Relaxed structures: amorphous Sb32Ga18Te50

A learned potential made each cell by melting and quenching, and DFT then relaxed it at 0 K.

A cell of the glass, with its volume free (18 Ga, 32 Sb and 50 Te atoms), relaxed in r2SCAN+rVV10:
100
Lattice="14.941 0 0 0 14.941 0 0 0 14.941" pbc="T T T"
Sb 10.972 0.942 0.007
Te 12.563 5.613 0.303
Sb 9.18 11.232 0.619
Sb 1.582 13.731 0.609
Te 7.4 6.277 0.741
Ga 0.289 10.565 0.714
Te 2.831 11.05 0.66
Te 0.141 1.541 0.823
Ga 8.62 3.925 0.931
Sb 0.494 4.946 0.878
Te 6.487 2.337 0.954
Te 11.687 12.426 1.521
Te 7.277 13.055 1.724
Sb 14.35 7.399 1.754
Te 3.404 4.269 2.05
Te 3.73 0.061 2.151
Sb 12.511 2.084 2.235
Ga 2.034 2.118 2.63
Ga 11.677 5.427 2.805
Te 6.893 9.61 2.809
Sb 0.11 13.554 3.115
Te 10.886 7.988 3.206
Sb 14.084 10.852 3.207
Te 9.764 3.681 3.307
Sb 3.413 7.513 3.522
Sb 7.999 7.162 3.682
Sb 4.119 10.271 3.904
Te 13.898 5.146 4.11
Sb 12.239 14.736 4.125
Sb 9.792 11.676 4.346
Sb 2.752 13.381 4.259
Ga 4.146 4.055 4.588
Te 9.36 14.5 4.587
Sb 0.785 2.159 5.004
Te 5.175 1.734 5.111
Te 1.248 10.295 5.076
Te 5.361 6.332 5.202
Sb 1.304 7.32 5.559
Ga 10.998 7.606 5.807
Te 5.865 13.208 6.15
Sb 2.785 0.507 6.256
Te 2.123 4.333 6.268
Sb 7.713 10.865 6.254
Sb 11.735 11.921 6.531
Te 11.634 5.162 6.644
Te 8.537 7.985 6.56
Te 12.653 1.084 6.728
Sb 4.779 10.441 6.794
Te 12.753 9.251 6.9
Sb 9.848 1.305 7.316
Te 7.489 3.772 7.252
Te 0.249 13.4 7.585
Te 3.107 7.842 7.78
Ga 9.545 11.671 8.093
Sb 2.289 11.604 8.293
Ga 6.473 13.771 8.642
Sb 9.54 5.387 8.667
Sb 13.935 5.673 8.747
Te 1.222 2.02 9.238
Te 9.024 14.103 9.2
Te 4.717 0.711 9.3
Sb 13.259 2.877 9.445
Ga 6.35 2.952 9.448
Sb 1.114 9.197 9.355
Ga 11.97 8.979 9.454
Te 10.306 2.921 9.828
Te 9.41 9.638 9.828
Sb 5.877 7.287 9.941
Te 6.163 11.452 9.882
Ga 0.006 14.634 9.909
Te 4.538 4.782 10.24
Te 12.048 6.615 10.574
Te 12.367 14.817 10.589
Te 13.101 10.838 10.842
Sb 3.371 12.491 10.865
Te 1.226 5.937 11.013
Ga 1.347 3.328 11.503
Te 7.823 6.218 11.712
Te 7.355 2.242 11.808
Ga 5.061 0.968 11.899
Sb 2.326 10.002 11.864
Ga 4.494 8.458 11.984
Ga 10.774 10.468 11.964
Te 1.019 13.672 12.092
Te 13.734 3.363 12.299
Ga 6.976 11.968 12.321
Sb 5.514 4.48 13.039
Te 9.489 12.628 12.951
Sb 13.36 0.572 13.157
Te 3.204 2.439 13.211
Te 5.303 13.798 13.451
Ga 1.224 6.442 13.659
Ga 8.177 7.932 13.696
Te 6.239 9.777 13.653
Te 10.305 3.503 13.937
Te 10.664 8.656 13.854
Te 3.854 6.829 14.01
Te 14.576 8.607 13.967
Te 13.584 12.484 14.314
Sb 7.721 0.115 14.722

A cell of the glass, with its volume free (18 Ga, 32 Sb and 50 Te atoms), relaxed in r2SCAN+rVV10:
100
Lattice="15.086 0 0 0 15.086 0 0 0 15.086" pbc="T T T"
Te 8.569 10.037 0.053
Ga 12.815 6.017 0.168
Ga 8.357 5.862 0.425
Te 12.674 11.154 0.42
Ga 3.006 1.32 0.679
Ga 1.414 4.31 0.7
Te 1.528 8.82 0.696
Ga 14.64 1.173 0.937
Sb 1.285 11.622 1.025
Te 4.228 11.952 1.043
Ga 11.8 13.579 1.231
Te 6.244 7.231 1.254
Te 9.273 14.225 1.331
Te 7.987 3.413 1.369
Ga 10.763 9.688 1.534
Te 10.674 6.91 1.601
Te 11.118 2.428 2.124
Te 14.503 5.29 2.091
Te 1.477 14.727 2.053
Te 3.211 3.312 2.458
Ga 13.71 2.74 2.551
Sb 3.957 9.359 2.972
Sb 5.256 13.758 2.951
Sb 7.393 11.822 3.192
Sb 7.772 7.85 3.518
Te 14.074 8.719 3.537
Te 13.049 13.904 3.489
Ga 1.718 1.514 3.944
Te 10.268 10.22 4.069
Te 2.91 6.866 4.219
Sb 10.382 4.871 4.3
Sb 2.09 11.229 4.296
Sb 7.37 5.043 4.42
Sb 6.129 9.807 4.924
Te 14.655 2.432 4.954
Ga 0.659 7.771 5.283
Ga 12.237 8.845 5.319
Sb 11.32 12.646 5.29
Sb 8.522 13.559 5.26
Sb 4.198 12.809 5.434
Te 3.253 0.439 5.8
Te 6.84 2.076 6.037
Te 11.145 2.431 5.988
Te 10.615 6.917 6.304
Sb 3.238 4.023 6.646
Te 1.621 9.864 6.722
Sb 3.98 8.033 6.777
Te 6.766 6.282 6.936
Te 14.879 6.208 7.162
Te 13.074 10.238 7.311
Te 8.296 11.612 7.274
Ga 8.986 2.268 7.439
Te 13.472 14.012 7.63
Sb 5.726 3.781 7.994
Ga 12.034 1.024 8.155
Sb 1.873 1.963 8.216
Sb 11.78 5.129 8.438
Sb 2.368 6.1 8.424
Sb 5.443 13.968 8.596
Sb 10.867 11.24 8.809
Te 9.572 0.162 8.997
Sb 9.571 8.662 9.091
Te 5.31 9.689 9.117
Te 9.115 4.251 9.303
Sb 3.534 11.925 9.58
Sb 4.189 1.243 9.789
Te 1.082 14.239 9.917
Te 12.782 2.481 10.229
Te 11.759 7.31 10.338
Te 1.096 3.679 10.505
Sb 13.459 13.762 10.491
Te 5.007 5.787 10.587
Ga 10.215 2.154 10.664
Te 13.382 10.936 10.932
Te 1.492 8.587 11.033
Te 6.829 13.984 11.038
Ga 4.206 8.262 11.051
Te 8.106 9.557 11.323
Sb 2.808 0.005 12.005
Sb 3.385 3.98 12.114
Sb 4.532 12.759 12.224
Sb 7.224 3.489 12.342
Sb 0.112 6.346 12.292
Te 10.305 13.138 12.416
Te 8.4 5.914 12.912
Ga 11.666 11.018 12.956
Te 9.29 1.58 13.095
Sb 10.193 8.794 13.056
Te 4.851 9.313 13.305
Te 1.164 12.094 13.333
Te 12.528 4.275 13.382
Ga 2.283 9.703 13.394
Te 13.67 8.076 13.847
Te 2.52 6.046 14.045
Te 1.116 2.284 14.129
Sb 8.245 12.783 14.239
Te 12.978 15.016 14.377
Te 5.216 0.683 14.583
Ga 11.484 2.226 14.623
Sb 5.695 3.47 14.771

A cell of the glass, with its volume free (18 Ga, 32 Sb and 50 Te atoms), relaxed in r2SCAN+rVV10:
100
Lattice="14.9592 0 0 0 14.9592 0 0 0 14.9592" pbc="T T T"
Sb 14.402 12.275 0.242
Sb 10.108 12.653 0.342
Te 2.626 3.359 0.415
Sb 5.398 2.571 0.638
Sb 8.953 5.635 0.682
Sb 6.305 10.278 0.981
Ga 3.964 13.318 1.041
Te 12.828 6.233 1.071
Te 14.571 9.621 1.224
Te 2.667 6.938 1.26
Te 14.273 2.09 1.512
Sb 6.195 5.795 1.598
Ga 2.233 9.514 1.575
Te 9.91 10.236 1.808
Te 8.322 1.332 1.958
Te 12.531 13.504 2.076
Sb 10.114 3.468 2.21
Te 1.675 13.722 2.263
Ga 12.856 3.976 2.408
Te 6.221 13.166 2.399
Sb 9.589 7.132 3.109
Te 4.275 1.683 3.347
Sb 12.357 10.851 3.486
Sb 6.839 7.843 3.616
Sb 14.609 6.814 3.836
Sb 9.549 14.378 3.847
Te 3.417 9.801 3.861
Ga 2.184 12.016 4.219
Sb 6.152 3.666 4.278
Ga 5.335 14.493 4.421
Sb 13.981 0.426 4.628
Te 9.572 4.688 4.674
Te 11.271 1.412 4.939
Sb 0.649 2.835 5.038
Sb 13.277 4.513 4.968
Te 3.804 5.075 5.059
Te 12.383 8.161 5.052
Te 14.821 11.548 5.388
Te 10.627 11.815 5.641
Te 6.162 10.569 5.891
Te 3.272 13.758 5.929
Te 7.5 14.805 5.939
Sb 6.925 6.499 6.202
Te 1.074 7.273 6.447
Ga 6.857 2.415 6.619
Ga 14.271 9.226 6.584
Te 9.178 8.122 7.12
Sb 4.817 8.019 7.307
Sb 14.317 14.414 7.303
Ga 3.53 4.038 7.445
Ga 4.597 12.038 7.432
Ga 12.03 13.09 7.462
Te 4.672 1.685 7.907
Te 0.99 3.279 7.879
Sb 10.267 0.14 8.033
Sb 7.933 10.649 8.164
Ga 14.911 5.747 8.348
Te 8.338 3.78 8.375
Te 2.648 10.531 8.442
Sb 12.73 1.541 8.539
Te 12.352 5.506 8.625
Te 13.174 10.057 8.79
Te 6.311 13.145 9.09
Te 4.452 5.714 9.21
Sb 6.348 8.787 9.671
Sb 0.609 12.422 9.755
Sb 10.343 8.198 9.884
Te 10.557 12.95 9.921
Te 1.251 7.057 10.245
Sb 9.634 2.058 10.327
Sb 5.8 3.089 10.421
Te 2.762 14.144 10.429
Te 13.992 0.206 10.717
Ga 14.4 8.845 10.781
Sb 3.946 9.881 10.866
Ga 12.305 5.317 11.216
Sb 8.379 6.504 11.16
Te 2.872 2.89 11.263
Sb 8.854 10.214 11.329
Sb 4.877 12.573 11.441
Te 7.441 0.945 11.643
Ga 11.959 13.984 11.929
Te 0.607 10.835 12.129
Te 10.058 4.412 12.253
Te 14.246 3.824 12.421
Te 12.641 7.713 12.462
Te 5.986 4.548 13.165
Ga 3.369 4.69 13.163
Sb 8.887 8.224 13.394
Te 12.072 11.674 13.37
Ga 2.546 1.432 13.483
Te 1.913 6.97 13.478
Te 11.068 0.87 13.579
Te 0.458 14.889 13.62
Ga 14.297 6.066 13.848
Te 7.497 11.911 13.945
Ga 13.508 1.747 14.027
Te 4.766 0.116 14.072
Te 6.145 7.877 14.308
Te 3.717 10.945 14.733

A cell of the glass, with its volume free (18 Ga, 32 Sb and 50 Te atoms), relaxed in r2SCAN+rVV10:
100
Lattice="15.0174 0 0 0 15.0174 0 0 0 15.0174" pbc="T T T"
Te 5.889 10.115 0.128
Sb 11.964 3.506 0.25
Sb 9.757 5.494 0.173
Sb 1.644 11.068 0.652
Te 6.78 13.69 0.814
Ga 0.467 0.883 1.008
Te 3.282 5.373 1.385
Ga 0.59 5.286 1.462
Sb 13.684 14.196 1.942
Ga 10.39 0.339 1.981
Sb 2.542 14.43 1.998
Te 8.639 2.336 2.136
Sb 4.281 11.406 2.085
Te 9.182 12.868 2.084
Ga 7.417 9.137 2.168
Sb 10.085 9.556 2.249
Te 10.96 6.843 2.3
Ga 6.619 0.513 2.663
Te 4.191 1.654 2.802
Te 0.278 2.989 2.781
Sb 6.732 6.675 2.911
Te 14.717 7.274 2.856
Te 3.007 8.957 2.854
Sb 12.54 3.495 3.105
Te 14.857 11.349 3.685
Sb 12.197 0.678 3.867
Sb 0.667 14.07 4.213
Te 6.635 10.611 4.283
Ga 8.458 2.137 4.811
Sb 8.86 6.574 4.881
Ga 1.823 10.136 4.918
Te 3.074 5.473 4.964
Sb 5.253 8.117 4.995
Te 7.564 14.672 4.997
Te 6.495 3.759 5.094
Ga 0.624 6.453 5.125
Sb 9.431 9.43 5.088
Te 11.041 12.666 5.239
Ga 13.028 11.085 5.576
Te 12.23 8.522 5.677
Te 3.134 12.045 6.111
Te 14.3 4.42 6.229
Te 10.409 2.379 6.608
Sb 4.97 0.537 6.835
Te 0.854 8.477 6.77
Te 2.468 2.169 6.868
Te 7.107 7.294 7.047
Te 13.877 0.57 7.419
Sb 11.887 4.992 7.634
Sb 3.397 4.749 7.681
Sb 3.953 9.868 7.705
Sb 6.252 2.947 7.782
Te 13.906 11.418 8.096
Sb 11.521 13.131 8.117
Ga 12.145 9.335 8.214
Ga 8.656 1.981 8.597
Sb 0.838 5.774 8.639
Te 6.16 11.223 8.749
Ga 0.94 1.257 8.811
Te 10.024 10.678 8.944
Te 8.433 14.338 8.942
Sb 12.603 2.558 9.255
Te 4.988 7.239 9.64
Sb 5.007 14.437 9.621
Te 12.968 7.276 9.71
Te 8.803 6.153 9.757
Te 2.105 10.286 9.928
Te 2.062 14.228 10.059
Te 0.169 3.392 10.302
Te 4.853 2.098 10.604
Sb 2.33 7.385 10.777
Sb 8.778 3.366 10.964
Sb 6.234 9.44 11.041
Ga 10.953 6.343 11.135
Te 12.209 13.722 11.157
Ga 9.549 14.035 11.302
Sb 11.635 10.955 11.723
Te 11.46 3.828 11.836
Sb 5.973 5.108 11.795
Sb 3.908 10.952 11.994
Te 3.126 4.866 12.42
Ga 6.124 1.29 12.723
Te 9.064 11.731 12.707
Ga 2.001 14.71 12.738
Te 0.144 8.304 12.825
Te 8.725 0.924 12.882
Te 0.866 12.441 13.254
Te 10.61 7.74 13.407
Te 0.564 1.725 13.527
Te 6.367 7.24 13.658
Sb 2.671 9.093 13.878
Te 4.405 14.729 13.933
Ga 3.857 6.699 14.183
Te 14.037 5.229 14.322
Te 6.342 3.41 14.355
Te 12.702 11.132 14.557
Te 11.582 15.01 14.663
Ga 10.543 12.611 14.816
Sb 3.637 2.738 14.972
Sb 13.032 8.144 14.958

A cell of the glass, with its volume free (18 Ga, 32 Sb and 50 Te atoms), relaxed in r2SCAN+rVV10:
100
Lattice="15.0028 0 0 0 15.0028 0 0 0 15.0028" pbc="T T T"
Sb 10.746 5.212 0.251
Te 9.434 7.939 0.338
Te 6.856 13.679 0.516
Sb 7.975 10.981 0.712
Sb 9.197 0.552 0.81
Sb 14.681 12.652 0.862
Sb 0.786 0.294 0.989
Ga 3.641 5.533 1.138
Te 11.868 2.361 1.191
Sb 11.31 13.62 1.339
Ga 14.538 7.138 1.747
Te 6.118 6.375 1.812
Te 13.235 9.416 2.02
Te 2.821 3.28 2.119
Te 5.217 10.44 2.229
Te 2.143 7.44 2.389
Ga 5.67 12.973 2.774
Sb 5.198 2.012 2.998
Te 9.713 11.411 3.006
Te 13.217 5.316 3.109
Sb 1.371 11.777 3.102
Te 3.244 13.997 3.293
Te 9.048 4.065 3.493
Ga 6.311 4.374 3.542
Sb 0.142 0.761 3.83
Sb 12.595 2.188 4.008
Sb 5.156 7.937 4.139
Sb 8.38 1.383 4.188
Sb 14.121 13.099 4.416
Te 10.872 14.976 4.475
Te 6.892 13.415 5.074
Te 14.709 8.545 5.218
Sb 2.033 6.792 5.301
Te 10.622 7.45 5.256
Ga 8.4 11.169 5.29
Te 0.999 4.149 5.466
Te 5.092 5.486 5.622
Sb 13.169 6.183 5.794
Te 7.295 8.848 5.755
Sb 4.562 1.916 5.858
Ga 9.707 5.001 5.896
Sb 4.182 14.059 6.106
Te 3.082 10.184 6.19
Ga 7.209 2.052 6.539
Te 10.637 11.4 6.76
Te 11.508 3.496 7.066
Te 0.553 1.072 7.219
Te 14.483 12.461 7.17
Te 7.712 4.593 7.583
Ga 10.545 8.836 7.566
Sb 0.879 9.536 7.908
Te 8.234 0.37 8.195
Sb 0.223 3.68 8.159
Ga 4.428 9.932 8.433
Sb 1.941 6.851 8.476
Te 6.571 11.34 8.714
Te 12.645 7.873 8.849
Ga 14.317 14.528 8.894
Te 11.818 0.23 9.058
Te 4.641 7.357 9.075
Sb 8.442 8.151 9.061
Sb 9.735 3.602 9.355
Sb 10.559 12.83 9.543
Te 4.272 14.622 9.456
Te 2.641 3.506 9.719
Ga 6.65 0.591 10.228
Te 2.515 10.755 10.194
Sb 10.136 6.269 10.478
Te 12.929 11.791 10.647
Te 6.29 3.121 10.688
Ga 12.037 9.368 10.896
Ga 2.647 1.104 10.969
Sb 0.77 7.219 11.07
Te 9.418 9.847 11.148
Sb 5.322 12.338 11.077
Te 13.237 4.158 11.347
Te 0.427 14.803 11.312
Sb 3.301 8.437 11.794
Te 7.512 6.151 11.876
Te 7.617 13.85 11.919
Sb 1.189 4.568 12.133
Ga 8.222 8.32 13.036
Sb 9.938 0.896 13.065
Ga 5.183 3.275 13.054
Te 13.129 8.368 13.059
Te 6.19 10.066 13.121
Sb 9.098 3.885 13.25
Te 3.247 1.632 13.435
Ga 12.686 5.648 13.412
Sb 1.061 12 13.353
Te 3.91 5.668 13.497
Te 12.408 14.546 13.596
Te 3.592 13.061 14.065
Te 10.47 11.707 14.216
Sb 13.975 1.786 14.32
Te 1.943 9.364 14.318
Ga 4.195 10.641 14.799
Te 6.996 3.056 14.95
Te 14.913 5.344 14.857
Ga 11.64 9.403 14.967

A cell of the glass, with its volume free (18 Ga, 32 Sb and 50 Te atoms), relaxed in r2SCAN+rVV10:
100
Lattice="15.0092 0 0 0 15.0092 0 0 0 15.0092" pbc="T T T"
Sb 10.179 3.79 0.112
Te 12.691 10.304 0.136
Te 11.627 6.746 0.339
Sb 2.536 7.401 0.327
Ga 2.336 3.695 0.515
Te 3.364 13.525 0.528
Ga 5.299 11.677 0.718
Sb 5.449 0.501 0.814
Te 7.056 3.31 1.042
Ga 9.282 7.678 1.073
Ga 6.45 5.869 1.185
Ga 0.052 10.759 1.284
Te 7.275 13.203 1.542
Te 1.327 1.717 1.825
Te 4.957 9.334 1.9
Te 3.893 5.541 1.984
Te 9.215 10.17 2.015
Sb 12.539 1.015 2.076
Te 11.003 13.547 2.227
Sb 10.685 3.068 2.925
Te 0.072 12.847 2.861
Te 0.914 8.818 3
Te 8.116 6.47 3.222
Sb 8.622 1.153 3.442
Te 13.787 5.122 3.406
Sb 7.24 9.249 3.77
Ga 3.141 9.983 3.794
Ga 12.741 12.259 3.848
Sb 6.585 3.145 3.872
Te 12.424 9.568 3.92
Te 4.549 1.137 4.05
Sb 0.477 2.972 4.2
Te 3.285 12.512 4.246
Sb 13.705 0.692 4.674
Sb 5.998 12.112 4.963
Ga 14.706 9.627 5.313
Te 4.222 8.493 5.739
Sb 10.197 9.353 5.714
Sb 11.846 2.538 5.795
Te 3.201 4.493 5.8
Ga 13.39 5.518 5.952
Sb 9.494 12.181 5.976
Sb 9.701 0.647 6.07
Sb 6.014 14.815 6.152
Te 12.216 12.863 6.346
Te 10.849 5.997 6.475
Ga 2.524 6.748 6.917
Te 14.97 7.536 6.872
Te 0.664 11.496 6.854
Te 6.559 5.843 7.086
Te 1.478 0.678 7.154
Sb 5.205 10.748 7.365
Sb 7.76 2.134 7.562
Sb 7.563 9.189 7.893
Te 14.398 4.167 8.002
Te 11.75 9.662 8.095
Sb 3.934 14.351 8.172
Sb 2.296 3.472 8.297
Sb 12.536 1.812 8.535
Sb 8.545 4.632 8.827
Sb 9.089 11.562 8.793
Sb 10.614 7.184 9.128
Sb 0.008 9.953 9.184
Te 10.827 14.471 9.326
Te 6.803 13.275 9.437
Sb 14.911 0.341 9.528
Te 2.867 6.247 9.489
Ga 5.561 6.229 9.479
Te 4.67 1.692 9.705
Sb 8.408 0.685 10
Te 2.632 10.312 10.111
Te 6.506 8.52 10.396
Sb 10.912 3.161 10.478
Sb 12.484 5.567 10.754
Te 6.7 4.391 11.011
Te 13.634 11.88 11.027
Te 0.552 2.547 11.148
Te 2.443 13.818 11.442
Ga 2.861 1.467 11.752
Te 10.415 9.054 11.942
Te 14.617 7.822 12.054
Ga 1.947 8.96 12.21
Sb 12.035 1.312 12.53
Ga 12.92 9.733 12.503
Sb 10.47 6.336 12.757
Ga 0.399 12.694 12.823
Te 3.946 7.469 12.916
Te 10.162 12.704 12.911
Te 6.414 0.123 13.072
Ga 4.448 13.36 13.084
Te 5.883 11.126 13.185
Te 4.037 2.677 13.774
Ga 7.789 12.966 13.907
Te 9.746 1.113 14.156
Te 12.884 3.453 14.176
Te 1.748 10.842 14.215
Te 7.365 7.381 14.328
Te 14.11 14.349 14.334
Te 0.618 5.432 14.705
Ga 11.988 12.838 14.816
